Relaxed structures: Im-3m W(100) on R-3 Mo3Te4(10-11)

5 cells of W(100) on 1 of Mo3Te4(10-11), with [02-1] along [1-10-1]; the film is strained by +2.9% and −1.5% in the plane and −0.3% along its normal. The learned potential PET-MAD placed the film on the substrate, for up to three pairs of terminations. DFT then relaxed up to 6 Å on each side of the interface, with the rest of the substrate held and the rest of the film rigid, and the same atoms of each slab alone.

The interface (Mo12Te16W40), relaxed in r2SCAN+rVV10:
68
Lattice="7.114 0 0 -0.31 7.1072 0 0 0 38.4" pbc="T T F"
Te 1.167 3.732 6.948
Te 4.827 5.024 7.624
Te 2.121 0.279 7.92
Mo 3.475 2.688 7.954
Te 5.711 1.329 8.787
Mo 2.496 4.835 9.102
Mo 1.144 2.504 9.393
Mo 4.728 3.69 10.016
Mo 3.352 1.299 10.264
Te 0.175 4.846 10.561
Te 3.727 5.874 11.407
Mo 2.414 3.473 11.513
Te 1.057 1.104 11.736
Te 4.814 2.337 12.393
Te 1.37 4.123 14.068
Te 5.114 5.368 14.635
Mo 3.787 3.006 14.975
Te 2.49 0.613 15.1
Te 6.062 1.681 15.814
Mo 2.852 5.161 16.168
Mo 1.538 2.795 16.478
Mo 5.104 4.052 17.01
Mo 3.757 1.678 17.36
Te 0.578 5.171 17.668
Te 4.266 6.278 18.395
Te 1.341 1.254 18.847
Mo 2.765 3.888 18.776
Te 5.445 2.653 19.222
W 1.711 6.217 20.574
W 6.27 0.496 20.666
W 3.32 1.912 20.711
W 0.558 3.347 20.66
W 4.686 4.816 20.712
W 2.594 4.06 22.146
W 6.808 5.479 22.143
W 1.25 1.203 22.179
W 5.499 2.628 22.187
W 3.837 6.895 22.165
W 6.278 0.5 23.765
W 3.382 1.93 23.773
W 0.477 3.346 23.765
W 4.677 4.772 23.773
W 1.764 6.184 23.758
W 1.277 1.209 25.306
W 5.488 2.634 25.314
W 2.577 4.058 25.308
W 6.781 5.476 25.308
W 3.876 6.896 25.308
W 6.288 0.501 26.905
W 3.381 1.923 26.905
W 0.473 3.344 26.905
W 4.679 4.766 26.905
W 1.772 6.187 26.905
W 1.278 1.213 28.44
W 5.484 2.634 28.44
W 2.577 4.056 28.44
W 6.783 5.477 28.44
W 3.876 6.899 28.44
W 6.289 0.505 30.087
W 3.382 1.926 30.087
W 0.474 3.348 30.087
W 4.68 4.769 30.087
W 1.773 6.191 30.087
W 1.277 1.221 31.466
W 5.483 2.642 31.466
W 2.576 4.064 31.466
W 6.782 5.485 31.466
W 3.874 6.906 31.466

The strained slab of Im-3m W(100) alone (W40), relaxed in r2SCAN+rVV10:
40
Lattice="7.114 0 0 -0.31 7.1072 0 0 0 24" pbc="T T F"
W 3.259 2.065 6.619
W 0.393 3.599 6.598
W 4.785 4.485 6.597
W 1.936 6.008 6.616
W 6.307 0.49 6.654
W 1.284 1.191 8.025
W 3.904 6.891 8.024
W 5.514 2.562 8.065
W 2.592 4.039 8.084
W 6.785 5.521 8.064
W 6.305 0.488 9.704
W 3.398 1.902 9.683
W 0.491 3.339 9.664
W 4.695 4.743 9.664
W 1.788 6.18 9.681
W 1.292 1.204 11.219
W 5.495 2.615 11.218
W 2.593 4.042 11.223
W 6.806 5.469 11.217
W 3.895 6.88 11.218
W 6.305 0.488 12.82
W 3.397 1.909 12.82
W 0.49 3.331 12.82
W 4.696 4.752 12.82
W 1.789 6.174 12.82
W 1.295 1.199 14.354
W 5.501 2.621 14.354
W 2.594 4.042 14.354
W 6.8 5.464 14.354
W 3.892 6.885 14.354
W 6.306 0.491 16.002
W 3.398 1.913 16.002
W 0.491 3.334 16.002
W 4.697 4.756 16.002
W 1.79 6.177 16.002
W 1.294 1.207 17.38
W 5.5 2.628 17.38
W 2.592 4.05 17.38
W 6.799 5.471 17.38
W 3.891 6.893 17.38
